Relaxed surfaces of NaMn4N4 (I4/m)

Miller indices refer to the conventional cell with roughly a = 7.9 Å, c = 3.0 Å. A slab's termination, or an adsorbate's site, needn't be the most stable one. Unless it was free, the lattice is the bulk crystal's, which may come from another functional.

A (110) slab (32 Mn, 32 N and 8 Na atoms), relaxed in r2SCAN:
72
Lattice="6.082 0 0 0 11.3188 0 0 0 26.1388" pbc="T T F"
Na 0.008 5.414 7.538
Na 1.504 11.073 7.537
N 1.489 3.533 8.293
N 4.599 3.575 8.292
N 0.023 9.191 8.293
N 2.995 9.235 8.292
Mn 3.055 2.661 8.699
Mn 4.538 8.32 8.699
Mn 6.073 2.636 8.763
Mn 1.521 8.296 8.764
N 0.026 0.833 9.29
N 3.005 0.862 9.314
N 1.486 6.493 9.291
N 4.589 6.52 9.313
Mn 1.586 4.574 9.965
Mn 4.491 4.594 9.963
Mn 6.008 10.233 9.964
Mn 3.103 10.253 9.963
Mn 1.507 1.089 10.487
Mn 4.565 1.119 10.48
Mn 0.004 6.748 10.487
Mn 3.03 6.778 10.48
N 6.077 4.775 11.012
N 1.517 10.435 11.012
N 3.039 4.862 11.15
N 4.555 10.521 11.15
Mn 0.002 3.048 11.937
Mn 1.51 8.708 11.937
Mn 3.029 3.073 11.952
Mn 4.565 8.732 11.952
N 1.525 1.926 12.238
N 6.069 7.585 12.238
N 4.547 1.96 12.252
N 3.047 7.62 12.252
Na 3.036 0 13.065
Na 6.077 0 13.073
Na 1.517 5.659 13.073
Na 4.558 5.66 13.066
N 0.006 3.699 13.887
N 3.028 3.734 13.901
N 1.506 9.359 13.887
N 4.566 9.393 13.901
Mn 1.524 2.587 14.187
Mn 4.551 2.611 14.202
Mn 6.07 8.246 14.187
Mn 3.043 8.271 14.202
N 1.514 0.797 14.989
N 6.08 6.457 14.989
N 4.558 0.884 15.127
N 3.036 6.544 15.127
Mn 6.071 4.54 15.659
Mn 3.045 4.57 15.652
Mn 1.524 10.2 15.659
Mn 4.548 10.23 15.652
Mn 0.062 1.065 16.175
Mn 2.967 1.086 16.174
Mn 1.45 6.725 16.176
Mn 4.627 6.745 16.174
N 1.548 4.798 16.826
N 4.527 4.826 16.848
N 3.067 10.486 16.849
N 6.046 10.457 16.824
Mn 1.497 2.999 17.44
Mn 4.562 3.023 17.375
Mn 0.014 8.658 17.44
Mn 3.032 8.683 17.376
N 3.064 2.128 17.846
N 6.036 2.083 17.846
N 1.558 7.743 17.847
N 4.53 7.786 17.846
Na 4.545 0.246 18.601
Na 3.049 5.905 18.601

A (110) slab (16 Mn, 16 N and 4 Na atoms), relaxed in r2SCAN with the first 14 atoms held:
36
Lattice="3.041 0 0 0 11.3188 0 0 0 25.3154" pbc="T T F"
Mn 1.52 1.117 10.487
Mn 0 6.777 10.487
N 0 4.836 11.113
N 1.52 10.495 11.113
Mn 0 3.077 11.952
Mn 1.52 8.737 11.952
N 1.52 1.956 12.246
N 0 7.616 12.246
Na 0 0 13.069
Na 1.52 5.659 13.069
N 0 3.703 13.893
N 1.52 9.362 13.893
Mn 1.52 2.582 14.187
Mn 0 8.241 14.187
Na 0 5.469 7.627
Na 1.52 11.129 7.627
N 1.52 3.659 8.254
N 0 9.319 8.254
Mn 0 2.68 8.723
Mn 1.52 8.34 8.723
N 0 0.849 9.278
N 1.52 6.508 9.278
Mn 1.52 4.569 10.016
Mn 0 10.229 10.016
N 1.52 0.843 15.094
N 0 6.502 15.094
Mn 0 4.546 15.634
Mn 1.52 10.205 15.634
Mn 0 1.056 16.225
Mn 1.52 6.716 16.225
N 1.52 4.792 16.749
N 0 10.451 16.749
Mn 1.52 3.08 17.511
Mn 0 8.739 17.511
N 0 2.159 17.798
N 1.52 7.818 17.798

A (130) slab (40 Mn, 40 N and 10 Na atoms), relaxed in r2SCAN:
90
Lattice="3.041 0 0 0 25.3095 0 0 0 26.3865" pbc="T T F"
Mn 0 3.063 7.49
Mn 1.52 15.717 7.49
N 0 4.999 7.7
N 1.52 17.654 7.7
Mn 0 6.916 7.894
Mn 1.52 19.571 7.894
N 1.52 7.991 7.985
N 0 20.646 7.985
Na 0 10.113 8.108
Na 1.52 22.768 8.108
N 1.52 12.237 8.329
N 0 24.891 8.329
N 1.52 2.538 8.417
N 0 15.193 8.417
Mn 1.52 0.617 8.546
Mn 0 13.272 8.546
Mn 1.52 4.747 8.851
Mn 0 17.402 8.851
Mn 1.52 7.988 9.945
Mn 0 20.643 9.945
N 1.52 9.988 10.234
N 0 22.643 10.234
Mn 1.52 11.925 10.309
Mn 0 24.58 10.309
N 1.52 0.42 10.533
N 0 13.075 10.533
Na 0 2.527 10.663
Na 1.52 15.181 10.663
N 1.52 4.626 10.798
N 0 17.281 10.798
Mn 0 5.769 11.043
Mn 1.52 18.424 11.043
N 0 7.728 11.071
N 1.52 20.383 11.071
Mn 0 9.747 11.371
Mn 1.52 22.402 11.371
Mn 1.52 0.376 12.483
Mn 0 13.03 12.483
N 1.52 2.394 12.784
Mn 1.52 4.342 12.834
N 0 15.049 12.784
Mn 0 16.997 12.834
N 0 5.471 13.065
N 1.52 18.126 13.065
Na 1.52 7.593 13.193
Na 0 20.248 13.193
N 0 9.714 13.321
N 1.52 22.369 13.321
N 0 0.137 13.603
Mn 1.52 10.843 13.553
N 1.52 12.792 13.603
Mn 0 23.498 13.553
Mn 0 2.155 13.903
Mn 1.52 14.81 13.903
Mn 0 5.439 15.016
Mn 1.52 18.094 15.016
N 0 7.458 15.316
Mn 0 9.417 15.343
N 1.52 20.112 15.316
Mn 1.52 22.072 15.343
N 1.52 10.559 15.588
N 0 23.214 15.588
Na 1.52 0.004 15.724
Na 0 12.659 15.724
N 0 2.111 15.853
N 1.52 14.765 15.853
Mn 1.52 3.26 16.077
Mn 0 15.915 16.077
N 1.52 5.197 16.153
N 0 17.852 16.153
Mn 1.52 7.198 16.442
Mn 0 19.852 16.442
Mn 1.52 10.439 17.535
Mn 0 23.094 17.535
Mn 0 1.914 17.841
Mn 1.52 14.568 17.841
N 1.52 12.648 17.969
N 0 25.303 17.969
N 1.52 2.949 18.058
N 0 15.604 18.058
Na 0 5.073 18.278
Na 1.52 17.727 18.278
N 1.52 7.194 18.402
N 0 19.849 18.402
Mn 0 8.27 18.492
Mn 1.52 20.925 18.492
N 0 10.186 18.686
N 1.52 22.841 18.686
Mn 0 12.123 18.896
Mn 1.52 24.778 18.896

A (120) slab (24 Mn, 24 N and 6 Na atoms, net moment 1.7 μB), relaxed in r2SCAN with the first 23 atoms held:
54
Lattice="3.041 0 0 0 17.8965 0 0 0 25.471" pbc="T T F"
N 1.52 12.854 10.827
Mn 0 14.011 10.902
Na 0 10.738 10.989
Mn 0 7.465 11.076
N 1.52 8.621 11.152
Mn 0 3.492 11.296
N 0 5.531 11.316
N 1.52 3.417 12.452
Mn 1.52 5.456 12.473
N 0 0.327 12.617
Mn 1.52 1.483 12.692
Na 1.52 16.107 12.779
Mn 1.52 12.834 12.866
N 0 13.99 12.941
Mn 1.52 8.861 13.085
N 1.52 10.9 13.106
N 0 8.786 14.242
Mn 0 10.825 14.262
N 1.52 5.696 14.406
Mn 0 6.852 14.482
Na 0 3.579 14.569
Mn 0 0.306 14.656
N 1.52 1.463 14.731
Na 0 17.651 7.524
Mn 0 14.644 7.649
N 1.52 15.741 7.57
N 0 12.725 7.705
Mn 0 10.782 7.784
N 1.52 10.428 8.789
Mn 1.52 12.65 8.884
N 0 7.473 9.083
Na 1.52 5.351 9.192
Mn 1.52 8.536 9.151
N 0 3.219 9.346
N 1.52 0.243 9.422
Mn 1.52 2.162 9.466
Mn 1.52 16.045 9.52
Mn 0 0.115 10.657
N 0 15.956 10.659
Mn 0 14.217 14.868
N 0 16.251 14.977
N 1.52 14.077 15.998
Mn 1.52 12.173 16.134
Mn 1.52 16.073 16.121
N 0 11.097 16.195
Mn 1.52 5.785 16.403
Na 1.52 8.976 16.385
N 0 6.844 16.472
Mn 1.52 1.686 16.666
N 1.52 3.897 16.771
N 0 1.613 17.848
Mn 0 3.558 17.785
Mn 0 17.617 17.948
N 1.52 16.652 17.968

A (100) slab (16 Mn, 16 N and 4 Na atoms), relaxed in r2SCAN:
36
Lattice="3.041 0 0 0 8.0036 0 0 0 30.8977" pbc="T T F"
N 1.52 7.354 7.631
Mn 1.52 1.204 8.158
Mn 0 6.965 8.512
N 0 2.137 8.657
Na 1.52 4.037 9.39
N 0 5.991 10.128
Mn 0 1.462 10.502
Mn 1.52 7.012 10.818
N 0 3.261 11.418
N 1.52 0.852 11.479
Mn 0 5.099 12.02
Mn 1.52 2.677 12.425
N 1.52 6.069 12.62
Na 0 0.029 13.435
N 1.52 1.988 14.244
Mn 1.52 5.401 14.468
Mn 0 2.973 14.841
N 1.52 7.21 15.415
N 0 4.81 15.476
Mn 1.52 1.043 16.051
Mn 0 6.62 16.424
N 0 2.029 16.647
Na 1.52 3.988 17.456
N 0 5.951 18.272
Mn 0 1.34 18.467
Mn 1.52 6.921 18.871
N 0 3.165 19.412
N 1.52 0.756 19.474
Mn 0 5.009 20.073
Mn 1.52 2.555 20.389
N 1.52 6.03 20.764
Na 0 7.983 21.502
N 1.52 1.881 22.234
Mn 1.52 5.056 22.38
Mn 0 2.813 22.733
N 0 4.667 23.261
